Relaxed structures: Pbcn MgNb2O6(100) on Pnma LaYO3(110)

2 cells of MgNb2O6(100) on 1 of LaYO3(110), with [010] along [001]; the film is strained by +4.1% and +3.2% in the plane and −3.5% along its normal. The learned potential PET-MAD placed the film on the substrate, for up to three pairs of terminations. DFT then relaxed up to 6 Å on each side of the interface, with the rest of the substrate held and the rest of the film rigid, and the same atoms of each slab alone.

The strained slab of Pbcn MgNb2O6(100) alone (12 Mg, 24 Nb and 72 O atoms), relaxed in r2SCAN+rVV10:
108
Lattice="5.8676 0 0 0 10.437 0 0 0 33.6" pbc="T T F"
Mg 0.827 3.482 7.246
Mg 0.827 8.7 7.246
O 2.563 4.248 7.496
O 2.563 9.467 7.496
O 1.36 1.676 7.579
O 1.36 6.895 7.579
O 4.659 2.332 7.748
O 5.429 4.811 7.746
O 4.659 7.551 7.748
O 5.429 10.029 7.746
Nb 3.848 3.783 8.632
Nb 3.848 9.002 8.632
Nb 0.142 1.128 8.757
Nb 0.142 6.346 8.757
O 4.156 0.295 9.808
O 4.156 5.514 9.808
O 0.028 2.893 9.858
O 0.028 8.111 9.858
O 1.302 0.221 10.048
O 2.87 2.838 10.028
O 1.302 5.439 10.048
O 2.87 8.057 10.028
Nb 3.097 1.134 11.216
Nb 1.08 3.744 11.223
Nb 3.097 6.352 11.216
Nb 1.08 8.962 11.223
O 1.477 2.064 12.101
O 2.718 4.664 12.099
O 1.477 7.282 12.101
O 2.718 9.883 12.099
O 4.314 1.905 12.312
O 5.736 4.526 12.305
O 4.314 7.123 12.312
O 5.736 9.745 12.305
Mg 0.099 1.097 13.388
Mg 4.1 3.702 13.384
Mg 0.099 6.316 13.388
Mg 4.1 8.92 13.384
O 4.333 0.268 14.47
O 5.75 2.891 14.463
O 4.333 5.487 14.47
O 5.75 8.11 14.463
O 1.479 0.134 14.674
O 2.722 2.734 14.673
O 1.479 5.352 14.674
O 2.722 7.953 14.673
Nb 3.139 1.079 15.559
Nb 1.078 3.691 15.559
Nb 3.139 6.297 15.559
Nb 1.078 8.909 15.559
O 1.333 1.943 16.722
O 2.873 4.554 16.72
O 1.333 7.161 16.722
O 2.873 9.772 16.72
O 4.265 1.945 16.881
O 5.809 4.553 16.885
O 4.265 7.164 16.881
O 5.809 9.771 16.885
Nb 0.208 1.077 18.047
Nb 4.01 3.69 18.044
Nb 0.208 6.295 18.047
Nb 4.01 8.908 18.044
O 4.415 0.133 18.928
O 5.656 2.732 18.931
O 4.415 5.352 18.928
O 5.656 7.951 18.931
O 1.403 0.271 19.136
O 2.818 2.896 19.145
O 1.403 5.489 19.136
O 2.818 8.114 19.145
Mg 3.034 1.097 20.219
Mg 1.165 3.702 20.221
Mg 3.034 6.316 20.219
Mg 1.165 8.921 20.221
O 1.383 1.907 21.298
O 2.798 4.527 21.302
O 1.383 7.125 21.298
O 2.798 9.746 21.302
O 4.411 2.066 21.505
O 5.652 4.664 21.506
O 4.411 7.285 21.505
O 5.652 9.882 21.506
Nb 0.174 1.125 22.386
Nb 4.02 3.744 22.388
Nb 0.174 6.343 22.386
Nb 4.02 8.963 22.388
O 4.26 0.237 23.58
O 5.824 2.832 23.565
O 4.26 5.455 23.58
O 5.824 8.051 23.565
O 1.228 0.289 23.753
O 2.975 2.906 23.799
O 1.228 5.508 23.753
O 2.975 8.124 23.799
Nb 1.109 3.734 24.851
Nb 1.109 8.952 24.851
Nb 3.275 1.169 24.984
Nb 3.275 6.387 24.984
O 1.696 2.2 25.857
O 2.457 4.946 25.868
O 1.696 7.418 25.857
O 2.457 10.164 25.868
O 5.759 4.28 26.029
O 5.759 9.499 26.029
O 4.562 1.628 26.118
O 4.562 6.846 26.118
Mg 0.433 0.864 26.352
Mg 0.433 6.083 26.352
